Relaxed structures from a DFT study of Si substituting for Ni at the coincidence interface of NiAl(110) with two sheets of graphene

They can include metastable forms and reference structures, such as a clean host or a free molecule. Learned potentials proposed many of the starting structures, and made any amorphous part.

A periodic cell (Al64Ni63Si), relaxed in r2SCAN+rVV10:
128
Lattice="11.4287 0 0 0 11.4287 0 0 0 11.4287" pbc="T T T"
Ni 2.818 0 0
Ni 5.713 0.001 0.001
Ni 8.614 0 0.001
Ni 11.426 2.821 0
Ni 2.855 2.857 0.001
Ni 5.713 2.854 0.001
Ni 8.571 2.857 0.001
Ni 2.851 5.714 0.001
Ni 5.713 5.715 0.001
Ni 8.574 5.715 0.001
Ni 11.427 5.715 0.001
Ni 2.856 8.573 0.001
Ni 5.713 8.575 0.001
Ni 8.57 8.572 0
Ni 11.427 8.614 0.001
Si 11.424 11.426 -0.001
Al 4.288 1.429 1.429
Al 7.138 1.429 1.429
Al 1.427 4.29 1.43
Al 4.286 4.288 1.427
Al 7.139 4.288 1.427
Al 9.998 4.29 1.43
Al 1.427 7.14 1.429
Al 4.286 7.141 1.427
Al 7.139 7.141 1.428
Al 9.999 7.14 1.43
Al 4.288 10.001 1.43
Al 7.138 10 1.429
Al 1.479 1.48 1.481
Al 9.946 1.483 1.484
Al 1.481 9.948 1.483
Al 9.944 9.945 1.485
Ni 11.426 0 2.819
Ni 2.855 0.001 2.857
Ni 5.713 0.001 2.853
Ni 8.57 0 2.859
Ni -0.001 2.857 2.858
Ni 2.88 2.882 2.883
Ni 5.713 2.861 2.861
Ni 8.544 2.883 2.884
Ni 2.859 5.714 2.862
Ni 5.712 5.714 2.854
Ni 8.566 5.715 2.863
Ni 11.427 5.715 2.854
Ni 2.881 8.547 2.884
Ni 8.543 8.546 2.886
Ni -0.001 8.572 2.859
Ni 5.712 8.568 2.862
Al 1.427 1.429 4.29
Al 4.287 1.427 4.289
Al 7.139 1.427 4.289
Al 9.999 1.429 4.291
Al 1.425 4.288 4.289
Al 4.291 4.293 4.293
Al 7.134 4.293 4.294
Al 10.001 4.288 4.289
Al 1.425 7.141 4.289
Al 4.291 7.136 4.293
Al 7.133 7.136 4.294
Al 10.001 7.141 4.289
Al 1.427 10.001 4.29
Al 4.287 10.003 4.288
Al 7.139 10.003 4.289
Al 9.998 10 4.291
Ni 2.852 0.001 5.715
Ni 5.713 0.001 5.715
Ni 8.574 0.001 5.716
Ni 11.427 0.001 5.715
Ni 2.859 2.86 5.715
Ni 5.712 2.854 5.715
Ni 8.566 2.861 5.715
Ni 11.427 2.854 5.715
Ni -0.001 5.715 5.715
Ni 2.852 5.715 5.715
Ni 5.712 5.714 5.715
Ni 8.574 5.714 5.715
Ni -0.001 8.575 5.715
Ni 2.86 8.569 5.715
Ni 5.713 8.576 5.715
Ni 8.566 8.568 5.715
Al 1.427 1.429 7.14
Al 4.287 1.427 7.141
Al 7.139 1.427 7.141
Al 9.999 1.429 7.14
Al 1.425 4.288 7.141
Al 4.291 4.293 7.136
Al 7.134 4.293 7.136
Al 10.001 4.288 7.141
Al 1.425 7.141 7.141
Al 4.292 7.136 7.136
Al 7.134 7.136 7.136
Al 10.001 7.141 7.141
Al 1.427 10.001 7.14
Al 4.287 10.003 7.141
Al 7.139 10.002 7.141
Al 9.999 10 7.139
Ni 2.881 2.882 8.546
Ni 8.544 2.884 8.546
Ni 2.882 8.546 8.546
Ni 8.544 8.546 8.545
Ni 2.856 0.001 8.573
Ni 5.713 0 8.577
Ni 8.57 0 8.572
Ni 11.427 0 8.613
Ni 5.713 2.861 8.569
Ni 11.427 2.857 8.572
Ni -0.001 5.715 8.576
Ni 2.86 5.715 8.568
Ni 5.713 5.714 8.576
Ni 8.566 5.715 8.568
Ni 5.713 8.568 8.568
Ni 11.427 8.572 8.571
Al 1.48 1.482 9.949
Al 9.945 1.483 9.947
Al 1.481 9.946 9.946
Al 9.944 9.946 9.945
Al 4.288 1.429 10.001
Al 7.138 1.429 10.001
Al 1.427 4.29 10
Al 4.286 4.288 10.003
Al 7.139 4.288 10.003
Al 9.998 4.291 10
Al 1.427 7.14 10.001
Al 4.287 7.141 10.003
Al 7.139 7.141 10.003
Al 9.998 7.14 10
Al 4.289 10 10.001
Al 7.138 10.001 10.001

A periodic cell (Al54C80Ni53Si), relaxed in r2SCAN+rVV10 with the first 58 atoms held:
188
Lattice="8.5725 0 0 0 12.1234 0 -4.1205 0 20.717" pbc="T T T"
C -2.242 1.199 15.523
C -0.816 1.199 15.523
C 2.044 1.199 15.521
C 3.47 1.199 15.521
C -2.959 2.412 15.52
C -0.099 2.412 15.523
C 1.327 2.412 15.523
C 4.187 2.412 15.52
C -2.242 3.624 15.518
C -0.817 3.624 15.521
C 2.045 3.624 15.52
C 3.47 3.624 15.517
C -2.959 4.836 15.518
C -0.098 4.836 15.52
C 1.327 4.836 15.518
C 4.188 4.836 15.517
C -2.242 6.049 15.521
C -0.816 6.049 15.519
C 2.044 6.049 15.517
C 3.47 6.049 15.518
C -2.959 7.262 15.518
C -0.098 7.261 15.52
C 1.327 7.261 15.518
C 4.188 7.262 15.517
C -2.242 8.473 15.518
C -0.817 8.473 15.521
C 2.045 8.473 15.52
C 3.47 8.473 15.517
C -2.959 9.685 15.52
C -0.099 9.686 15.523
C 1.327 9.686 15.523
C 4.187 9.686 15.52
C -2.242 10.898 15.523
C -0.816 10.898 15.523
C 2.044 10.899 15.521
C 3.47 10.899 15.521
C -2.96 12.11 15.522
C -0.098 12.11 15.523
C 1.327 12.11 15.521
C 4.188 12.11 15.52
Al -2.02 2.006 19.077
Al 0.838 2.009 19.075
Al 3.696 2.007 19.075
Al -2.019 6.049 19.073
Al 0.839 6.049 19.079
Al 3.695 6.049 19.073
Al -2.02 10.091 19.077
Al 0.838 10.088 19.075
Al 3.696 10.09 19.075
Ni -3.449 4.03 19.255
Ni -0.593 4.028 19.253
Ni 2.267 4.027 19.254
Ni -3.449 8.068 19.255
Ni -0.593 8.07 19.253
Ni 2.267 8.07 19.254
Ni -3.45 12.11 19.255
Ni -0.588 12.11 19.254
Ni 2.263 12.11 19.255
Al 2.099 4.028 0.448
Al 4.958 4.028 0.446
Al 7.817 4.028 0.448
Al 4.958 8.069 0.45
Ni 0.672 2.006 0.478
Ni 3.53 2.009 0.472
Ni 6.386 2.009 0.471
Ni 3.529 6.048 0.471
Ni 6.387 6.048 0.471
Ni 0.672 6.05 0.477
Al 2.102 8.07 0.451
Al 7.814 8.07 0.451
Ni 0.672 10.09 0.471
Ni 3.532 10.09 0.476
Ni 6.385 10.089 0.476
Al 2.103 12.11 0.451
Al 4.958 12.11 0.452
Al 7.814 12.109 0.451
Al 2.102 2.006 2.479
Al 4.958 2.006 2.478
Al 7.814 2.006 2.478
Ni 0.672 4.028 2.473
Ni 3.531 4.028 2.457
Ni 6.386 4.028 2.456
Al 2.103 6.05 2.478
Al 4.958 6.05 2.478
Al 7.814 6.05 2.479
Ni 0.672 8.073 2.465
Ni 3.533 8.068 2.47
Ni 6.383 8.068 2.471
Al 2.109 10.089 2.483
Al 4.959 10.089 2.486
Al 7.808 10.089 2.484
Ni 0.672 12.106 2.465
Ni 3.533 12.111 2.471
Ni 6.384 12.111 2.471
Ni 0.672 2.03 4.493
Ni 3.531 2.007 4.5
Ni 6.386 2.007 4.498
Al -0.764 4.027 4.493
Al 2.109 4.028 4.494
Al 4.959 4.028 4.483
Ni 0.672 6.026 4.493
Ni 3.531 6.048 4.498
Ni 6.386 6.049 4.499
Al -0.759 8.065 4.497
Al 2.103 8.065 4.497
Al 4.958 8.072 4.517
Ni 0.672 10.089 4.482
Ni 3.551 10.089 4.519
Ni 6.366 10.09 4.521
Al -0.758 12.114 4.497
Al 2.103 12.114 4.497
Al 4.958 12.107 4.517
Ni 0.674 0.002 6.498
Al -0.766 2.016 6.512
Al 2.111 2.017 6.512
Al 4.959 1.986 6.505
Ni 0.671 4.028 6.511
Ni 3.553 4.028 6.498
Ni 6.365 4.027 6.498
Al -0.767 6.039 6.511
Al 2.111 6.039 6.513
Al 4.959 6.07 6.505
Ni 0.672 8.053 6.497
Ni 3.514 8.097 6.544
Ni 6.403 8.098 6.544
Al -0.73 10.09 6.484
Al 2.076 10.089 6.48
Ni 3.513 12.082 6.544
Ni 6.403 12.081 6.544
Al 4.957 10.089 6.621
Ni 3.575 2.029 8.435
Ni 6.342 2.03 8.435
Ni 0.674 2.051 8.413
Ni 0.668 6.005 8.413
Ni 3.579 6.026 8.435
Ni 6.343 6.027 8.434
Ni 3.321 10.091 8.483
Ni 6.585 10.088 8.481
Al -0.768 0.12 8.623
Al 2.112 0.123 8.629
Al -0.774 4.026 8.611
Al 2.119 4.03 8.606
Al 4.959 4.027 8.645
Al -0.766 7.938 8.625
Al 2.113 7.931 8.624
Al 4.958 8.11 8.634
Al 4.96 12.07 8.632
Si 0.682 10.091 8.788
C -1.608 0.022 12.198
C 1.254 0.022 12.198
C 2.679 0.022 12.193
C 5.54 0.022 12.195
C -0.889 1.235 12.194
C 0.535 1.235 12.192
C 3.398 1.235 12.19
C 4.822 1.235 12.191
C -1.608 2.446 12.186
C 1.255 2.446 12.185
C 2.679 2.446 12.185
C 5.541 2.446 12.187
C -0.889 3.659 12.18
C 0.536 3.659 12.18
C 3.397 3.659 12.182
C 4.822 3.659 12.181
C -1.607 4.871 12.182
C 1.254 4.871 12.179
C 2.679 4.871 12.179
C 5.54 4.871 12.183
C -0.888 6.083 12.188
C 0.535 6.083 12.184
C 3.398 6.083 12.183
C 4.822 6.083 12.187
C -1.608 7.295 12.191
C 1.254 7.295 12.191
C 2.679 7.295 12.188
C 5.54 7.295 12.19
C -0.889 8.508 12.196
C 0.536 8.507 12.199
C 3.397 8.508 12.195
C 4.822 8.508 12.191
C -1.608 9.721 12.198
C 1.255 9.72 12.205
C 2.679 9.72 12.2
C 5.54 9.721 12.198
C -0.889 10.933 12.204
C 0.535 10.933 12.204
C 3.398 10.932 12.197
C 4.822 10.932 12.197

A periodic cell (Al54C80Ni53Si), relaxed in r2SCAN+rVV10 with the first 58 atoms held:
188
Lattice="8.5725 0 0 0 12.1234 0 -4.1205 0 20.717" pbc="T T T"
C -2.242 1.199 15.523
C -0.816 1.199 15.523
C 2.044 1.199 15.521
C 3.47 1.199 15.521
C -2.959 2.412 15.52
C -0.099 2.412 15.523
C 1.327 2.412 15.523
C 4.187 2.412 15.52
C -2.242 3.624 15.518
C -0.817 3.624 15.521
C 2.045 3.624 15.52
C 3.47 3.624 15.517
C -2.959 4.836 15.518
C -0.098 4.836 15.52
C 1.327 4.836 15.518
C 4.188 4.836 15.517
C -2.242 6.049 15.521
C -0.816 6.049 15.519
C 2.044 6.049 15.517
C 3.47 6.049 15.518
C -2.959 7.262 15.518
C -0.098 7.261 15.52
C 1.327 7.261 15.518
C 4.188 7.262 15.517
C -2.242 8.473 15.518
C -0.817 8.473 15.521
C 2.045 8.473 15.52
C 3.47 8.473 15.517
C -2.959 9.685 15.52
C -0.099 9.686 15.523
C 1.327 9.686 15.523
C 4.187 9.686 15.52
C -2.242 10.898 15.523
C -0.816 10.898 15.523
C 2.044 10.899 15.521
C 3.47 10.899 15.521
C -2.96 12.11 15.522
C -0.098 12.11 15.523
C 1.327 12.11 15.521
C 4.188 12.11 15.52
Al -2.02 2.006 19.077
Al 0.838 2.009 19.075
Al 3.696 2.007 19.075
Al -2.019 6.049 19.073
Al 0.839 6.049 19.079
Al 3.695 6.049 19.073
Al -2.02 10.091 19.077
Al 0.838 10.088 19.075
Al 3.696 10.09 19.075
Ni -3.449 4.03 19.255
Ni -0.593 4.028 19.253
Ni 2.267 4.027 19.254
Ni -3.449 8.068 19.255
Ni -0.593 8.07 19.253
Ni 2.267 8.07 19.254
Ni -3.45 12.11 19.255
Ni -0.588 12.11 19.254
Ni 2.263 12.11 19.255
Al 2.102 4.028 0.448
Al 4.956 4.028 0.448
Al 7.815 4.028 0.447
Ni 0.671 2.008 0.471
Ni 3.529 2.006 0.478
Ni 6.387 2.009 0.471
Ni 0.671 6.048 0.471
Ni 6.388 6.047 0.471
Ni 3.528 6.05 0.477
Al 2.099 8.07 0.451
Al 4.959 8.069 0.45
Al 7.815 8.069 0.451
Ni 0.67 10.09 0.476
Ni 3.53 10.089 0.471
Ni 6.388 10.089 0.476
Al 2.099 12.109 0.45
Al 4.959 12.109 0.452
Al 7.814 12.11 0.45
Al 2.098 2.006 2.478
Al 4.959 2.006 2.479
Al 7.815 2.006 2.478
Ni 0.67 4.028 2.457
Ni 3.529 4.028 2.473
Ni 6.387 4.028 2.456
Al 2.098 6.05 2.478
Al 4.959 6.05 2.478
Al 7.815 6.049 2.478
Ni 0.668 8.068 2.471
Ni 3.529 8.073 2.464
Ni 6.39 8.067 2.47
Al 2.092 10.089 2.483
Al 4.966 10.089 2.484
Al 7.815 10.089 2.486
Ni 0.668 12.111 2.47
Ni 3.529 12.105 2.465
Ni 6.39 12.111 2.471
Ni 0.669 2.008 4.498
Ni 3.529 2.029 4.493
Ni 6.388 2.006 4.499
Al -0.758 4.027 4.482
Al 2.092 4.027 4.494
Al 4.965 4.027 4.493
Ni 0.669 6.048 4.499
Ni 3.528 6.026 4.493
Ni 6.387 6.048 4.497
Al -0.758 8.072 4.517
Al 2.098 8.064 4.497
Al 4.96 8.065 4.497
Ni 0.649 10.089 4.519
Ni 3.529 10.089 4.482
Ni 6.407 10.089 4.521
Al -0.757 12.106 4.517
Al 2.097 12.113 4.496
Al 4.959 12.113 4.497
Ni 3.527 0.002 6.496
Al -0.758 1.985 6.505
Al 2.089 2.016 6.512
Al 4.967 2.015 6.512
Ni 0.647 4.027 6.498
Ni 3.529 4.027 6.511
Ni 6.408 4.027 6.497
Al 2.089 6.038 6.513
Al 4.968 6.039 6.511
Al -0.758 6.069 6.504
Ni 0.686 8.096 6.544
Ni 3.528 8.052 6.496
Ni 6.37 8.098 6.544
Al 2.125 10.089 6.48
Al 4.93 10.089 6.484
Ni 0.687 12.082 6.544
Ni 6.37 12.08 6.544
Al -0.756 10.089 6.621
Ni 0.626 2.028 8.435
Ni 6.431 2.029 8.435
Ni 3.527 2.05 8.412
Ni 0.62 6.025 8.436
Ni 3.532 6.004 8.413
Ni 6.431 6.026 8.433
Ni 0.881 10.088 8.483
Ni 6.189 10.088 8.48
Al 2.088 0.122 8.628
Al 4.967 0.118 8.623
Al -0.759 4.026 8.645
Al 2.082 4.029 8.605
Al 4.975 4.026 8.611
Al 2.088 7.929 8.623
Al 4.967 7.937 8.626
Al -0.758 8.11 8.634
Al -0.758 12.069 8.631
Si 3.517 10.09 8.787
C -1.525 0.001 12.197
C 1.336 0.001 12.196
C 2.761 0.001 12.199
C 5.623 0.001 12.201
C -0.807 1.213 12.193
C 0.618 1.213 12.191
C 3.48 1.213 12.194
C 4.904 1.213 12.195
C -1.526 2.425 12.186
C 1.337 2.425 12.185
C 2.761 2.425 12.185
C 5.623 2.425 12.187
C -0.807 3.637 12.181
C 0.618 3.637 12.181
C 3.479 3.637 12.18
C 4.904 3.637 12.179
C -1.525 4.85 12.182
C 1.336 4.85 12.179
C 2.761 4.849 12.178
C 5.623 4.85 12.182
C -0.806 6.062 12.186
C 0.617 6.062 12.182
C 3.48 6.062 12.183
C 4.904 6.062 12.187
C -1.525 7.273 12.189
C 1.336 7.274 12.188
C 2.761 7.274 12.19
C 5.623 7.273 12.191
C -0.807 8.486 12.192
C 0.618 8.486 12.194
C 3.48 8.486 12.201
C 4.904 8.486 12.197
C -1.525 9.699 12.199
C 1.336 9.699 12.201
C 2.761 9.699 12.206
C 5.623 9.699 12.202
C -0.807 10.911 12.2
C 0.618 10.911 12.198
C 3.48 10.911 12.207
C 4.905 10.911 12.206

A periodic cell (Al54C80Ni53Si), relaxed in r2SCAN+rVV10 with the first 58 atoms held:
188
Lattice="8.5725 0 0 0 12.1234 0 -4.1205 0 20.717" pbc="T T T"
C -2.242 1.199 15.523
C -0.816 1.199 15.523
C 2.044 1.199 15.521
C 3.47 1.199 15.521
C -2.959 2.412 15.52
C -0.099 2.412 15.523
C 1.327 2.412 15.523
C 4.187 2.412 15.52
C -2.242 3.624 15.518
C -0.817 3.624 15.521
C 2.045 3.624 15.52
C 3.47 3.624 15.517
C -2.959 4.836 15.518
C -0.098 4.836 15.52
C 1.327 4.836 15.518
C 4.188 4.836 15.517
C -2.242 6.049 15.521
C -0.816 6.049 15.519
C 2.044 6.049 15.517
C 3.47 6.049 15.518
C -2.959 7.262 15.518
C -0.098 7.261 15.52
C 1.327 7.261 15.518
C 4.188 7.262 15.517
C -2.242 8.473 15.518
C -0.817 8.473 15.521
C 2.045 8.473 15.52
C 3.47 8.473 15.517
C -2.959 9.685 15.52
C -0.099 9.686 15.523
C 1.327 9.686 15.523
C 4.187 9.686 15.52
C -2.242 10.898 15.523
C -0.816 10.898 15.523
C 2.044 10.899 15.521
C 3.47 10.899 15.521
C -2.96 12.11 15.522
C -0.098 12.11 15.523
C 1.327 12.11 15.521
C 4.188 12.11 15.52
Al -2.02 2.006 19.077
Al 0.838 2.009 19.075
Al 3.696 2.007 19.075
Al -2.019 6.049 19.073
Al 0.839 6.049 19.079
Al 3.695 6.049 19.073
Al -2.02 10.091 19.077
Al 0.838 10.088 19.075
Al 3.696 10.09 19.075
Ni -3.449 4.03 19.255
Ni -0.593 4.028 19.253
Ni 2.267 4.027 19.254
Ni -3.449 8.068 19.255
Ni -0.593 8.07 19.253
Ni 2.267 8.07 19.254
Ni -3.45 12.11 19.255
Ni -0.588 12.11 19.254
Ni 2.263 12.11 19.255
Al 2.102 12.11 0.448
Al 4.956 12.11 0.45
Al 7.815 12.11 0.447
Ni 0.671 2.006 0.471
Ni 3.53 2.009 0.477
Ni 6.387 2.007 0.471
Al 2.099 4.029 0.451
Al 4.959 4.029 0.45
Al 7.815 4.028 0.451
Ni 0.67 6.049 0.476
Ni 3.528 6.049 0.471
Ni 6.389 6.049 0.476
Al 2.099 8.068 0.451
Al 4.959 8.068 0.45
Al 7.815 8.069 0.451
Ni 0.671 10.091 0.471
Ni 3.529 10.088 0.478
Ni 6.387 10.091 0.471
Al 2.098 2.009 2.478
Al 4.959 2.009 2.478
Al 7.815 2.009 2.478
Ni 0.668 4.027 2.47
Ni 3.529 4.032 2.464
Ni 6.39 4.027 2.47
Al 2.092 6.048 2.484
Al 4.965 6.048 2.484
Al 7.815 6.048 2.487
Ni 0.667 8.07 2.47
Ni 3.529 8.065 2.464
Ni 6.389 8.07 2.47
Al 2.098 10.088 2.478
Al 4.959 10.088 2.478
Al 7.815 10.088 2.478
Ni 0.67 12.11 2.456
Ni 3.529 12.11 2.473
Ni 6.387 12.11 2.457
Ni 0.669 2.008 4.499
Ni 3.528 1.985 4.493
Ni 6.388 2.007 4.498
Al -0.758 4.031 4.516
Al 2.097 4.024 4.496
Al 4.96 4.024 4.496
Ni 0.65 6.049 4.521
Ni 3.528 6.048 4.484
Ni 6.406 6.048 4.521
Al -0.758 8.065 4.516
Al 2.097 8.072 4.496
Al 4.96 8.073 4.497
Ni 0.669 10.09 4.498
Ni 3.529 10.111 4.493
Ni 6.388 10.09 4.499
Al -0.757 12.11 4.482
Al 2.092 12.11 4.493
Al 4.965 12.11 4.493
Al -0.758 2.029 6.505
Al 2.089 1.998 6.511
Al 4.967 1.998 6.512
Ni 3.528 4.01 6.494
Ni 0.686 4.056 6.543
Ni 6.369 4.056 6.544
Al 2.126 6.049 6.487
Al 4.929 6.048 6.486
Ni 0.686 8.04 6.543
Ni 6.369 8.04 6.544
Ni 3.528 8.087 6.493
Al -0.758 10.068 6.505
Al 2.089 10.099 6.511
Al 4.967 10.099 6.512
Ni 0.649 12.11 6.497
Ni 3.528 12.11 6.51
Ni 6.408 12.11 6.497
Al -0.758 6.048 6.618
Ni 0.627 1.984 8.435
Ni 3.527 1.963 8.411
Ni 6.431 1.988 8.434
Ni 0.627 10.112 8.435
Ni 3.526 10.134 8.411
Ni 6.431 10.11 8.434
Ni 0.863 6.048 8.483
Ni 6.192 6.049 8.479
Al 2.09 3.897 8.619
Al 4.966 3.895 8.626
Al -0.758 4.066 8.634
Al -0.758 8.031 8.634
Al 2.089 8.199 8.619
Al 4.965 8.202 8.625
Al -0.76 12.11 8.641
Al 2.082 12.11 8.611
Al 4.975 12.11 8.607
Si 3.529 6.048 8.8
C -1.505 0.019 12.18
C 1.357 0.019 12.177
C 2.781 0.019 12.175
C 5.643 0.019 12.179
C -0.786 1.232 12.183
C 0.638 1.232 12.18
C 3.5 1.232 12.179
C 4.924 1.232 12.181
C -1.505 2.443 12.186
C 1.357 2.443 12.187
C 2.781 2.443 12.187
C 5.644 2.443 12.187
C -0.786 3.656 12.19
C 0.638 3.656 12.193
C 3.5 3.656 12.195
C 4.925 3.656 12.192
C -1.505 4.869 12.197
C 1.357 4.868 12.198
C 2.781 4.868 12.202
C 5.644 4.869 12.2
C -0.786 6.081 12.201
C 0.638 6.081 12.197
C 3.5 6.081 12.205
C 4.925 6.081 12.207
C -1.505 7.293 12.197
C 1.357 7.294 12.198
C 2.781 7.294 12.202
C 5.644 7.293 12.2
C -0.786 8.506 12.19
C 0.638 8.506 12.192
C 3.5 8.506 12.195
C 4.925 8.506 12.191
C -1.505 9.718 12.186
C 1.357 9.718 12.187
C 2.781 9.718 12.187
C 5.644 9.719 12.186
C -0.786 10.93 12.183
C 0.638 10.93 12.18
C 3.5 10.93 12.179
C 4.924 10.93 12.18

A periodic cell (Al54C80Ni53Si), relaxed in r2SCAN+rVV10 with the first 58 atoms held:
188
Lattice="8.5725 0 0 0 12.1234 0 -4.1205 0 20.717" pbc="T T T"
C -2.242 1.199 15.523
C -0.816 1.199 15.523
C 2.044 1.199 15.521
C 3.47 1.199 15.521
C -2.959 2.412 15.52
C -0.099 2.412 15.523
C 1.327 2.412 15.523
C 4.187 2.412 15.52
C -2.242 3.624 15.518
C -0.817 3.624 15.521
C 2.045 3.624 15.52
C 3.47 3.624 15.517
C -2.959 4.836 15.518
C -0.098 4.836 15.52
C 1.327 4.836 15.518
C 4.188 4.836 15.517
C -2.242 6.049 15.521
C -0.816 6.049 15.519
C 2.044 6.049 15.517
C 3.47 6.049 15.518
C -2.959 7.262 15.518
C -0.098 7.261 15.52
C 1.327 7.261 15.518
C 4.188 7.262 15.517
C -2.242 8.473 15.518
C -0.817 8.473 15.521
C 2.045 8.473 15.52
C 3.47 8.473 15.517
C -2.959 9.685 15.52
C -0.099 9.686 15.523
C 1.327 9.686 15.523
C 4.187 9.686 15.52
C -2.242 10.898 15.523
C -0.816 10.898 15.523
C 2.044 10.899 15.521
C 3.47 10.899 15.521
C -2.96 12.11 15.522
C -0.098 12.11 15.523
C 1.327 12.11 15.521
C 4.188 12.11 15.52
Al -2.02 2.006 19.077
Al 0.838 2.009 19.075
Al 3.696 2.007 19.075
Al -2.019 6.049 19.073
Al 0.839 6.049 19.079
Al 3.695 6.049 19.073
Al -2.02 10.091 19.077
Al 0.838 10.088 19.075
Al 3.696 10.09 19.075
Ni -3.449 4.03 19.255
Ni -0.593 4.028 19.253
Ni 2.267 4.027 19.254
Ni -3.449 8.068 19.255
Ni -0.593 8.07 19.253
Ni 2.267 8.07 19.254
Ni -3.45 12.11 19.255
Ni -0.588 12.11 19.254
Ni 2.263 12.11 19.255
Al 2.101 4.028 0.447
Al 4.959 4.029 0.448
Al 7.814 4.028 0.448
Al 2.101 12.11 0.45
Ni 0.672 2.008 0.471
Ni 3.529 2.009 0.471
Ni 6.386 2.006 0.477
Ni 0.673 6.048 0.47
Ni 3.528 6.048 0.471
Ni 6.388 6.05 0.477
Al 2.101 8.07 0.45
Al 4.956 8.07 0.45
Al 7.817 8.07 0.451
Ni 0.673 10.09 0.476
Ni 3.528 10.09 0.476
Ni 6.387 10.089 0.471
Al 4.957 12.11 0.452
Al 7.816 12.11 0.451
Al 2.101 2.006 2.478
Al 4.956 2.006 2.478
Al 7.817 2.006 2.478
Ni 0.673 4.028 2.457
Ni 3.528 4.028 2.457
Ni 6.387 4.028 2.472
Al 2.101 6.05 2.478
Al 7.818 6.05 2.478
Al 4.956 6.05 2.478
Ni 0.675 8.068 2.47
Ni 3.527 8.068 2.47
Ni 6.387 8.073 2.464
Al 2.101 10.09 2.486
Al 4.951 10.09 2.484
Al 7.823 10.09 2.484
Ni 0.675 12.111 2.47
Ni 3.526 12.111 2.47
Ni 6.387 12.106 2.465
Ni 0.674 2.007 4.499
Ni 3.528 2.008 4.498
Ni 6.387 2.029 4.493
Al -0.749 4.028 4.492
Al 2.101 4.028 4.483
Al 4.951 4.028 4.492
Ni 0.674 6.048 4.498
Ni 3.528 6.049 4.499
Ni 6.387 6.027 4.491
Al -0.755 8.066 4.496
Al 2.101 8.072 4.515
Al 4.957 8.066 4.496
Ni 0.691 10.089 4.519
Ni 3.51 10.09 4.519
Ni 6.387 10.09 4.486
Al -0.754 12.114 4.497
Al 2.101 12.107 4.515
Al 4.956 12.114 4.497
Ni 6.387 0.005 6.494
Al -0.746 2.017 6.512
Al 2.101 1.987 6.505
Al 4.948 2.016 6.512
Ni 0.693 4.028 6.497
Ni 3.508 4.028 6.497
Ni 6.387 4.027 6.509
Al -0.747 6.04 6.51
Al 4.949 6.039 6.511
Al 2.101 6.069 6.506
Ni 0.657 8.096 6.541
Ni 3.545 8.096 6.541
Ni 6.387 8.053 6.494
Al -0.782 10.09 6.491
Al 4.984 10.09 6.49
Ni 0.658 12.083 6.542
Ni 3.544 12.083 6.542
Al 2.101 10.089 6.609
Ni 0.718 2.029 8.435
Ni 3.484 2.028 8.435
Ni 6.387 2.05 8.411
Ni 0.713 6.027 8.435
Ni 3.489 6.026 8.435
Ni 6.388 6.006 8.409
Ni 0.5 10.091 8.478
Ni 3.702 10.09 8.477
Al -0.747 0.116 8.619
Al 4.949 0.115 8.62
Al -0.741 4.027 8.61
Al 2.101 4.03 8.638
Al 4.943 4.027 8.61
Al -0.746 7.941 8.621
Al 4.948 7.94 8.621
Al 2.101 8.102 8.63
Al 2.102 12.075 8.636
Si 6.387 10.087 8.798
C -0.861 1.179 12.19
C 0.563 1.179 12.187
C 3.425 1.179 12.187
C 4.849 1.179 12.19
C -1.58 2.39 12.182
C 1.282 2.391 12.182
C 2.706 2.391 12.182
C 5.569 2.39 12.182
C -0.861 3.603 12.177
C 0.564 3.603 12.178
C 3.425 3.603 12.179
C 4.85 3.603 12.177
C -1.58 4.816 12.18
C 1.282 4.815 12.179
C 2.706 4.815 12.179
C 5.568 4.816 12.18
C -0.861 6.028 12.188
C 0.563 6.028 12.184
C 3.426 6.028 12.184
C 4.849 6.028 12.187
C -1.58 7.239 12.196
C 1.282 7.24 12.191
C 2.707 7.24 12.191
C 5.568 7.239 12.196
C -0.861 8.452 12.203
C 0.564 8.452 12.2
C 3.425 8.452 12.2
C 4.849 8.452 12.202
C -1.58 9.665 12.211
C 1.282 9.665 12.202
C 2.706 9.665 12.202
C 5.568 9.665 12.212
C -0.861 10.877 12.208
C 0.563 10.877 12.201
C 3.425 10.877 12.201
C 4.849 10.877 12.207
C -1.579 12.09 12.2
C 1.282 12.09 12.193
C 2.707 12.09 12.191
C 5.568 12.09 12.2
